Relaxed structures: CsCoS2

In CsCoS2, one S atom in 16 (site 1 of 2) was replaced by Cl or Sb. All runs used one cell of 32 atoms, in which the atoms and the lattice relaxed.

CsCoS2 (Immm), spin-polarized, relaxed in r2SCAN:
{"group": "Immm", "cell": {"a": 5.367, "b": 7.232, "c": 12.148}, "sites": [["Co", "4e", 0.2478, 0, 0], ["Cs", "4i", 0, 0, 0.331], ["S", "4g", 0, 0.2454, 0], ["S", "4j", 0, 0.5, 0.3546]]}

CsCoS2 (Immm), spin-polarized, relaxed in HSE06:
{"group": "Immm", "cell": {"a": 5.364, "b": 7.342, "c": 12.427}, "sites": [["Co", "4e", 0.248, 0, 0], ["Cs", "4i", 0, 0, 0.3294], ["S", "4g", 0, 0.2439, 0], ["S", "4j", 0, 0.5, 0.3565]]}

Cl substituting for S (site 1 of 2) in CsCoS2 (Immm), 1 in 16, spin-polarized, relaxed in r2SCAN:
{"group": "Fmm2", "cell": {"a": 10.717, "b": 24.311, "c": 14.541}, "sites": [["Cl", "4a", 0, 0, 0.8709], ["Co", "8d", 0.1239, 0, 0.4976], ["Co", "8d", 0.1273, 0, 0.0033], ["Co", "16e", 0.1261, 0.2496, 0.7518], ["Cs", "8c", 0, 0.1645, 0.5014], ["Cs", "8c", 0, 0.168, 0.0022], ["Cs", "16e", 0.2478, 0.085, 0.2475], ["S", "4a", 0, 0, 0.1225], ["S", "4a", 0, 0, 0.3754], ["S", "4a", 0, 0, 0.6204], ["S", "8b", 0.25, 0.25, 0.1295], ["S", "8b", 0.25, 0.25, 0.3742], ["S", "8c", 0, 0.1768, 0.7519], ["S", "8c", 0, 0.1777, 0.2518], ["S", "16e", 0.2485, 0.0729, 0.9974]]}

Cl substituting for S (site 1 of 2) in CsCoS2 (Immm), 1 in 16, spin-polarized, relaxed in PBEsol:
{"group": "Fmm2", "cell": {"a": 10.276, "b": 23.531, "c": 13.761}, "sites": [["Cl", "4a", 0, 0, 0.8637], ["Co", "8d", 0.1225, 0, 0.4945], ["Co", "8d", 0.1309, 0, 0.0037], ["Co", "16e", 0.1253, 0.2499, 0.752], ["Cs", "8c", 0, 0.1653, 0.502], ["Cs", "8c", 0, 0.1657, 0.0023], ["Cs", "16e", 0.2492, 0.0864, 0.2493], ["S", "4a", 0, 0, 0.1208], ["S", "4a", 0, 0, 0.3702], ["S", "4a", 0, 0, 0.6177], ["S", "8b", 0.25, 0.25, 0.1292], ["S", "8b", 0.25, 0.25, 0.3747], ["S", "8c", 0, 0.1781, 0.7521], ["S", "8c", 0, 0.1784, 0.252], ["S", "16e", 0.2476, 0.0721, 0.5003]]}

Cl substituting for S (site 1 of 2) in CsCoS2 (Immm), 1 in 16, spin-polarized, relaxed in HSE06:
{"group": "Fmm2", "cell": {"a": 10.77, "b": 24.901, "c": 14.668}, "sites": [["Cl", "4a", 0, 0, 0.8711], ["Co", "8d", 0.1204, 0, 0.0083], ["Co", "8d", 0.1217, 0, 0.5012], ["Co", "16e", 0.126, 0.25, 0.7499], ["Cs", "8c", 0, 0.162, 0.4994], ["Cs", "8c", 0, 0.1662, 0], ["Cs", "16e", 0.2498, 0.0872, 0.7483], ["S", "4a", 0, 0, 0.129], ["S", "4a", 0, 0, 0.3802], ["S", "4a", 0, 0, 0.6229], ["S", "8b", 0.25, 0.25, 0.1281], ["S", "8b", 0.25, 0.25, 0.3717], ["S", "8c", 0, 0.1785, 0.7499], ["S", "8c", 0, 0.1785, 0.2499], ["S", "16e", 0.2475, 0.0712, 0.9969]]}

Sb substituting for S (site 1 of 2) in CsCoS2 (Immm), 1 in 16, spin-polarized, relaxed in r2SCAN:
{"group": "Fmm2", "cell": {"a": 10.8, "b": 24.337, "c": 14.408}, "sites": [["Co", "8d", 0.1256, 0, 0.5004], ["Co", "8d", 0.1259, 0, 0.0107], ["Co", "16e", 0.1263, 0.2483, 0.7507], ["Cs", "8c", 0, 0.1631, 0.5005], ["Cs", "8c", 0, 0.1694, 0.9997], ["Cs", "16e", 0.2393, 0.0893, 0.2456], ["S", "4a", 0, 0, 0.1266], ["S", "4a", 0, 0, 0.3778], ["S", "4a", 0, 0, 0.6237], ["S", "8b", 0.25, 0.25, 0.1277], ["S", "8b", 0.25, 0.25, 0.3737], ["S", "8c", 0, 0.1757, 0.7505], ["S", "8c", 0, 0.1796, 0.2509], ["S", "16e", 0.2457, 0.072, 0.9971], ["Sb", "4a", 0, 0, 0.8702]]}

Sb substituting for S (site 1 of 2) in CsCoS2 (Immm), 1 in 16, spin-polarized, relaxed in PBEsol:
{"group": "Fmm2", "cell": {"a": 10.34, "b": 23.52, "c": 13.665}, "sites": [["Co", "8d", 0.1239, 0, 0.4974], ["Co", "8d", 0.1273, 0, 0.0029], ["Co", "16e", 0.1254, 0.2475, 0.7553], ["Cs", "8c", 0, 0.1638, 0.5044], ["Cs", "8c", 0, 0.1655, 0.0036], ["Cs", "16e", 0.2369, 0.0894, 0.2424], ["S", "4a", 0, 0, 0.1242], ["S", "4a", 0, 0, 0.3751], ["S", "4a", 0, 0, 0.6226], ["S", "8b", 0.25, 0.25, 0.1318], ["S", "8b", 0.25, 0.25, 0.3783], ["S", "8c", 0, 0.1754, 0.7549], ["S", "8c", 0, 0.1814, 0.2552], ["S", "16e", 0.2499, 0.0716, 0.4938], ["Sb", "4a", 0, 0, 0.8552]]}
